Relaxed structures from a DFT study of RuO4 adsorbed on hydroxylated bixbyite Y2O3(111), with 3.1 bridging OH per nm²

They can include metastable forms and reference structures, such as a clean host or a free molecule. Learned potentials proposed many of the starting structures, and made any amorphous part.

A slab (H12O82RuY48), relaxed in r2SCAN+rVV10 with the first 49 atoms held:
143
Lattice="14.9658 0 0 -7.4829 12.9608 0 0 0 28" pbc="T T F"
H -1.825 3.313 5.002
H 5.525 9.718 5.001
H -3.696 12.884 5
H 0.259 6.599 5.153
H -1.896 9.438 5.152
H 1.629 9.884 5.155
O -1.912 3.443 5.949
O 5.454 9.578 5.948
O -3.539 12.895 5.947
O 0.044 6.606 6.089
O -1.782 9.615 6.089
O 1.737 9.692 6.09
O 3.625 6.319 6.573
O -3.821 6.657 6.573
O 0.195 12.936 6.573
O 10.947 0.073 6.771
O 9.253 3.142 6.771
O 2.075 3.438 6.77
O 5.58 3.372 6.772
O 7.615 6.438 6.772
O 9.425 9.44 6.77
Y -1.958 5.545 7.085
Y 3.656 8.487 7.086
Y -1.699 11.879 7.085
Y 3.739 2.058 7.239
Y 7.326 2.067 7.162
Y 11.31 2.204 7.24
Y 9.509 5.306 7.162
Y 5.612 5.577 7.162
Y 7.397 8.688 7.24
Y 1.765 5.472 7.426
Y -0.001 8.637 7.362
Y -3.624 8.691 7.426
Y 1.857 11.748 7.427
Y 0.221 2.395 7.503
Y -5.519 11.567 7.505
Y 5.295 11.95 7.504
O 1.839 0.818 7.775
O 13.335 1.179 7.775
O 7.274 10.954 7.776
O 5.481 0.798 8.087
O 11.531 4.343 8.086
O -0.264 4.528 8.118
O 5.435 7.81 8.087
O 3.69 10.464 8.118
O -3.429 10.92 8.118
O -1.657 7.545 8.301
O 1.773 7.75 8.301
O -0.12 10.617 8.302
O 7.564 2.318 9.308
O 5.686 5.237 9.315
O 9.172 5.397 9.305
O 11.024 1.929 9.473
O 3.642 2.443 9.487
O 7.778 8.58 9.476
O -4.036 8.608 9.641
O 1.99 12.153 9.638
O 0.23 2.146 9.736
O 2.047 5.153 9.65
O -5.734 11.686 9.736
O 5.505 12.081 9.73
Y 2.1 0.95 10.12
Y 13.091 1.344 10.109
Y 7.25 10.663 10.111
Y 5.617 1.346 10.193
Y 10.992 4.193 10.186
Y 5.833 7.418 10.191
Y 0.001 4.323 10.322
Y -3.741 10.785 10.315
Y 3.734 10.805 10.321
Y 7.479 4.321 10.357
Y 9.13 1.219 10.48
Y 3.966 4.435 10.523
Y 1.872 7.297 10.535
Y 9.345 7.296 10.483
Y -2.098 7.679 10.537
Y 0.225 10.937 10.53
O -0.223 6.483 10.913
O 1.972 9.529 10.903
O -1.753 9.905 10.91
O 4.023 0.017 11.014
O 12.93 3.473 11.001
O 5.486 9.456 11.006
O 7.189 0.062 11.179
O 11.319 6.193 11.187
O 3.938 6.69 11.202
O 5.788 3.234 11.409
O 9.274 3.394 11.384
O 7.393 6.335 11.385
O 13.173 0.863 12.336
O 7.619 10.983 12.341
O 1.668 1.115 12.378
O 0.271 4.114 12.528
O -4.046 10.658 12.53
O 3.773 11.137 12.525
O 9.539 0.826 12.573
O 3.446 4.256 12.65
O 9.48 7.846 12.579
O 1.639 7.488 12.828
O -1.83 7.81 12.858
O 0.189 10.65 12.853
Y 2.177 9.67 13.145
Y -1.967 10.006 13.145
Y -1.784 3.158 13.217
Y -0.194 6.24 13.167
Y 5.622 9.859 13.215
Y -3.901 12.839 13.2
Y 14.953 0.002 13.288
Y 3.634 6.451 13.429
Y -3.736 6.585 13.425
Y 0.099 12.915 13.409
Y 9.362 3.062 13.535
Y 7.655 6.588 13.536
Y 11.319 0.145 13.572
Y 1.882 3.116 13.632
Y 5.49 3.385 13.581
Y 9.165 9.727 13.577
O -1.948 12.165 13.835
O 7.36 2.195 13.884
O -2.067 5.202 13.863
O 9.396 5.27 13.912
O 5.717 5.538 13.892
O 4.004 8.58 13.874
O 11.342 2.314 14.087
O 7.28 8.679 14.09
O 3.831 1.94 14.154
O -0.135 2.023 14.52
O 5.737 11.895 14.55
O -5.742 11.96 14.543
O 1.749 5.329 14.636
O -3.906 8.729 14.69
O 2.02 11.979 14.686
H -5.481 12.154 15.449
H -0.182 2.068 15.479
H 5.866 11.711 15.484
H 1.706 5.313 15.597
H -3.755 8.748 15.639
H 1.952 11.844 15.635
O 3.887 0.242 16.05
O 2.256 2.69 15.991
O 5.228 2.876 16.029
Ru 3.805 1.936 16.281
O 3.762 1.994 17.985

A slab (H12O82RuY48), relaxed in r2SCAN+rVV10 with the first 49 atoms held:
143
Lattice="14.9658 0 0 -7.4829 12.9608 0 0 0 28" pbc="T T F"
H -1.825 3.313 5.002
H 5.525 9.718 5.001
H -3.696 12.884 5
H 0.259 6.599 5.153
H -1.896 9.438 5.152
H 1.629 9.884 5.155
O -1.912 3.443 5.949
O 5.454 9.578 5.948
O -3.539 12.895 5.947
O 0.044 6.606 6.089
O -1.782 9.615 6.089
O 1.737 9.692 6.09
O 3.625 6.319 6.573
O -3.821 6.657 6.573
O 0.195 12.936 6.573
O 10.947 0.073 6.771
O 9.253 3.142 6.771
O 2.075 3.438 6.77
O 5.58 3.372 6.772
O 7.615 6.438 6.772
O 9.425 9.44 6.77
Y -1.958 5.545 7.085
Y 3.656 8.487 7.086
Y -1.699 11.879 7.085
Y 3.739 2.058 7.239
Y 7.326 2.067 7.162
Y 11.31 2.204 7.24
Y 9.509 5.306 7.162
Y 5.612 5.577 7.162
Y 7.397 8.688 7.24
Y 1.765 5.472 7.426
Y -0.001 8.637 7.362
Y -3.624 8.691 7.426
Y 1.857 11.748 7.427
Y 0.221 2.395 7.503
Y -5.519 11.567 7.505
Y 5.295 11.95 7.504
O 1.839 0.818 7.775
O 13.335 1.179 7.775
O 7.274 10.954 7.776
O 5.481 0.798 8.087
O 11.531 4.343 8.086
O -0.264 4.528 8.118
O 5.435 7.81 8.087
O 3.69 10.464 8.118
O -3.429 10.92 8.118
O -1.657 7.545 8.301
O 1.773 7.75 8.301
O -0.12 10.617 8.302
O 7.57 2.315 9.302
O 5.705 5.243 9.303
O 9.173 5.394 9.302
O 11.031 1.93 9.473
O 3.641 2.437 9.472
O 7.774 8.584 9.473
O 2.041 5.151 9.639
O -4.041 8.613 9.639
O 1.998 12.148 9.64
O 0.231 2.151 9.734
O -5.735 11.681 9.735
O 5.502 12.081 9.735
Y 2.1 0.944 10.111
Y 13.095 1.343 10.111
Y 7.251 10.664 10.112
Y 5.621 1.334 10.191
Y 10.997 4.196 10.191
Y 5.83 7.421 10.191
Y 0.007 4.325 10.332
Y -3.739 10.787 10.332
Y 3.73 10.8 10.333
Y 7.483 4.317 10.357
Y 9.135 1.22 10.474
Y 3.975 4.434 10.473
Y 1.872 7.281 10.538
Y 9.338 7.296 10.473
Y -2.112 7.694 10.537
Y 0.238 10.937 10.538
O -0.24 6.495 10.907
O 1.974 9.502 10.908
O -1.738 9.915 10.907
O 4.022 0.015 11.004
O 12.939 3.471 11.004
O 5.487 9.465 11.004
O 7.2 0.064 11.18
O 11.307 6.199 11.18
O 3.94 6.688 11.18
O 5.788 3.224 11.382
O 9.277 3.396 11.382
O 7.383 6.331 11.382
O 13.189 0.87 12.35
O 1.644 1.098 12.351
O 7.614 10.982 12.351
O 9.552 0.847 12.561
O 0.277 4.138 12.557
O 3.442 4.26 12.561
O 9.453 7.845 12.561
O -4.037 10.647 12.557
O 3.757 11.127 12.557
O 1.644 7.422 12.857
O -1.876 7.82 12.856
O 0.229 10.669 12.858
Y -1.749 3.145 13.206
Y -0.254 6.258 13.165
Y 2.185 9.608 13.166
Y 5.63 9.868 13.206
Y -1.936 10.045 13.166
Y -3.882 12.898 13.205
Y 7.482 12.957 13.297
Y 3.667 6.388 13.434
Y -3.782 6.586 13.433
Y 0.113 12.938 13.434
Y 9.36 3.061 13.536
Y 5.455 3.319 13.536
Y 7.632 6.572 13.536
Y 11.31 0.154 13.59
Y 1.964 3.084 13.59
Y 9.175 9.713 13.591
O -2.111 5.183 13.838
O 4.045 8.537 13.839
O -1.936 12.192 13.837
O 7.356 2.208 13.905
O 9.372 5.262 13.905
O 5.72 5.481 13.905
O 3.82 1.953 14.082
O 11.361 2.327 14.082
O 7.267 8.671 14.083
O -0.045 2.03 14.565
O 5.745 11.903 14.566
O -5.702 11.979 14.566
O 2.126 5.104 14.768
O -4.119 8.564 14.766
O 1.996 12.242 14.766
H -0.273 2.047 15.498
O -0.122 7.041 15.505
O 1.436 9.334 15.506
O -1.329 9.537 15.504
H 5.845 11.697 15.499
H -5.574 12.167 15.5
H 1.847 5.349 15.653
H -3.781 8.669 15.659
H 1.923 11.877 15.651
Ru -0.006 8.637 16.125
O -0.007 8.637 17.81

A slab (H12O82RuY48), relaxed in r2SCAN+rVV10 with the first 49 atoms held:
143
Lattice="14.9658 0 0 -7.4829 12.9608 0 0 0 28" pbc="T T F"
H -1.825 3.313 5.002
H 5.525 9.718 5.001
H -3.696 12.884 5
H 0.259 6.599 5.153
H -1.896 9.438 5.152
H 1.629 9.884 5.155
O -1.912 3.443 5.949
O 5.454 9.578 5.948
O -3.539 12.895 5.947
O 0.044 6.606 6.089
O -1.782 9.615 6.089
O 1.737 9.692 6.09
O 3.625 6.319 6.573
O -3.821 6.657 6.573
O 0.195 12.936 6.573
O 10.947 0.073 6.771
O 9.253 3.142 6.771
O 2.075 3.438 6.77
O 5.58 3.372 6.772
O 7.615 6.438 6.772
O 9.425 9.44 6.77
Y -1.958 5.545 7.085
Y 3.656 8.487 7.086
Y -1.699 11.879 7.085
Y 3.739 2.058 7.239
Y 7.326 2.067 7.162
Y 11.31 2.204 7.24
Y 9.509 5.306 7.162
Y 5.612 5.577 7.162
Y 7.397 8.688 7.24
Y 1.765 5.472 7.426
Y -0.001 8.637 7.362
Y -3.624 8.691 7.426
Y 1.857 11.748 7.427
Y 0.221 2.395 7.503
Y -5.519 11.567 7.505
Y 5.295 11.95 7.504
O 1.839 0.818 7.775
O 13.335 1.179 7.775
O 7.274 10.954 7.776
O 5.481 0.798 8.087
O 11.531 4.343 8.086
O -0.264 4.528 8.118
O 5.435 7.81 8.087
O 3.69 10.464 8.118
O -3.429 10.92 8.118
O -1.657 7.545 8.301
O 1.773 7.75 8.301
O -0.12 10.617 8.302
O 7.571 2.316 9.301
O 5.703 5.243 9.301
O 9.17 5.394 9.302
O 11.031 1.931 9.472
O 3.641 2.434 9.472
O 7.772 8.584 9.473
O 2.04 5.15 9.637
O -4.038 8.611 9.642
O 2 12.15 9.643
O 0.231 2.15 9.734
O -5.732 11.676 9.738
O 5.5 12.082 9.737
Y 2.101 0.94 10.11
Y 13.095 1.342 10.102
Y 7.251 10.664 10.11
Y 5.621 1.332 10.191
Y 10.994 4.2 10.188
Y 5.825 7.421 10.191
Y 0.011 4.332 10.327
Y -3.732 10.78 10.338
Y 3.725 10.799 10.333
Y 7.477 4.32 10.354
Y 9.134 1.224 10.469
Y 3.973 4.433 10.471
Y 1.873 7.283 10.533
Y 9.335 7.297 10.469
Y -2.108 7.684 10.541
Y 0.237 10.935 10.543
O -0.233 6.493 10.92
O 1.973 9.503 10.91
O -1.732 9.898 10.92
O 4.023 0.012 11.004
O 12.941 3.47 10.991
O 5.482 9.468 11.005
O 7.212 0.071 11.181
O 11.299 6.199 11.181
O 3.938 6.683 11.174
O 5.787 3.223 11.379
O 9.271 3.401 11.382
O 7.378 6.332 11.383
O 1.636 1.095 12.347
O 13.182 0.879 12.357
O 7.609 10.982 12.35
O 9.568 0.872 12.568
O 0.268 4.134 12.555
O 3.44 4.253 12.56
O 9.444 7.848 12.558
O -4.027 10.643 12.566
O 3.749 11.138 12.567
O 1.645 7.417 12.847
O -1.877 7.795 12.878
O 0.235 10.678 12.856
Y -1.724 3.13 13.17
Y -0.216 6.254 13.196
Y 2.176 9.6 13.179
Y 5.628 9.864 13.206
Y -1.918 10.042 13.189
Y -3.884 12.896 13.205
Y 7.485 12.952 13.299
Y 3.664 6.381 13.426
Y -3.806 6.605 13.432
Y 0.114 12.937 13.437
Y 9.338 3.076 13.53
Y 5.446 3.315 13.532
Y 7.616 6.58 13.537
Y 11.309 0.14 13.6
Y 1.965 3.077 13.589
Y 9.172 9.713 13.594
O -2.13 5.173 13.831
O 4.045 8.524 13.806
O -1.933 12.191 13.819
O 7.351 2.213 13.897
O 9.361 5.27 13.909
O 5.712 5.478 13.906
O 3.815 1.949 14.084
O 11.361 2.355 14.072
O 7.261 8.676 14.087
O -0.046 2.025 14.559
O 5.74 11.904 14.568
O -5.707 11.98 14.565
O 2.063 5.124 14.726
O -4.146 8.553 14.768
O 1.993 12.298 14.776
H -0.274 2.055 15.493
O -0.156 7.055 15.508
O 1.408 9.415 15.494
O -1.356 9.554 15.531
H 5.842 11.698 15.501
H -5.577 12.165 15.499
H 1.773 5.392 15.601
H -3.749 8.692 15.631
H 1.908 11.825 15.606
Ru -0.011 8.66 16.137
O 0.106 8.579 17.819
